Relaxed structures: GaTe on phosphorene

In the stack, the two sheets are strained by up to about 3% to share a cell.

The stack (Ga28P52Te28), relaxed in r2SCAN+rVV10:
108
Lattice="8.0666 0 0 -2.4886 24.5359 0 0 0 24.6697" pbc="T T F"
P 0.254 0.344 7.01
P 2.438 0.605 6.984
P 5.65 2.231 7
P -0.231 2.485 7.01
P 2.972 4.121 7.012
P 5.158 4.37 7.003
P 0.299 6.003 6.987
P 2.485 6.262 7.005
P 5.693 7.898 7.004
P -0.188 8.146 7.008
P 3.014 9.78 6.997
P 5.2 10.036 7.011
P 0.346 11.666 6.988
P 2.53 11.922 7.001
P 5.738 13.555 7.007
P -0.143 13.806 7.011
P 3.064 15.444 6.988
P 5.249 15.696 6.995
P 0.395 17.332 7.013
P 2.578 17.586 7.006
P 5.783 19.22 7.006
P -0.1 19.469 7.002
P 3.113 21.107 7.01
P 5.298 21.363 6.984
P 0.438 22.998 7.007
P 2.622 23.246 7.009
P 2.949 1.281 9.06
P 5.132 1.55 9.074
P 0.272 3.177 9.089
P 2.462 3.428 9.092
P 5.673 5.059 9.075
P -0.209 5.328 9.062
P 2.993 6.948 9.086
P 5.179 7.2 9.079
P 0.323 8.834 9.087
P 2.513 9.099 9.077
P 5.716 10.723 9.089
P -0.164 10.977 9.063
P 3.034 12.615 9.08
P 5.226 12.871 9.088
P 0.372 14.494 9.093
P 2.563 14.758 9.066
P 5.756 16.39 9.073
P -0.121 16.64 9.091
P 3.085 18.266 9.087
P 5.277 18.534 9.085
P 0.414 20.169 9.077
P 2.602 20.416 9.091
P 5.8 22.039 9.064
P -0.078 22.311 9.087
P 3.136 23.941 9.086
P 5.325 24.188 9.09
Te 2.308 1.344 12.717
Te 6.352 1.336 12.706
Te 0.23 4.843 12.715
Te 4.256 4.847 12.699
Te 2.174 8.345 12.715
Te 6.214 8.352 12.699
Te 0.094 11.866 12.712
Te 4.129 11.854 12.709
Te 2.036 15.362 12.711
Te 6.081 15.353 12.704
Te -0.042 18.863 12.704
Te 3.992 18.869 12.717
Te -2.122 22.377 12.716
Te 1.906 22.368 12.692
Ga 0.306 0.166 13.989
Ga 4.344 0.159 13.979
Ga 2.257 3.677 13.985
Ga 6.285 3.676 13.978
Ga 0.168 7.181 13.987
Ga 4.21 7.176 13.984
Ga 2.12 10.683 13.978
Ga 6.157 10.681 13.98
Ga 0.035 14.195 13.992
Ga 4.07 14.193 13.983
Ga 1.985 17.691 13.982
Ga 6.024 17.686 13.979
Ga -0.094 21.202 13.982
Ga 3.929 21.209 13.981
Ga 0.309 0.16 16.41
Ga 4.342 0.16 16.407
Ga 2.255 3.677 16.407
Ga 6.288 3.676 16.405
Ga 0.173 7.177 16.412
Ga 4.206 7.18 16.411
Ga 2.122 10.683 16.404
Ga 6.155 10.683 16.405
Ga 0.036 14.196 16.412
Ga 4.069 14.197 16.41
Ga 1.988 17.688 16.406
Ga 6.02 17.688 16.405
Ga -0.1 21.204 16.407
Ga 3.935 21.205 16.408
Te 2.314 1.34 17.678
Te 6.346 1.34 17.676
Te 0.227 4.845 17.681
Te 4.262 4.846 17.681
Te 2.178 8.351 17.68
Te 6.212 8.351 17.681
Te 0.094 11.856 17.678
Te 4.127 11.857 17.677
Te 2.043 15.361 17.685
Te 6.075 15.361 17.685
Te -0.041 18.865 17.676
Te 3.993 18.867 17.676
Te -2.126 22.369 17.685
Te 1.907 22.369 17.683
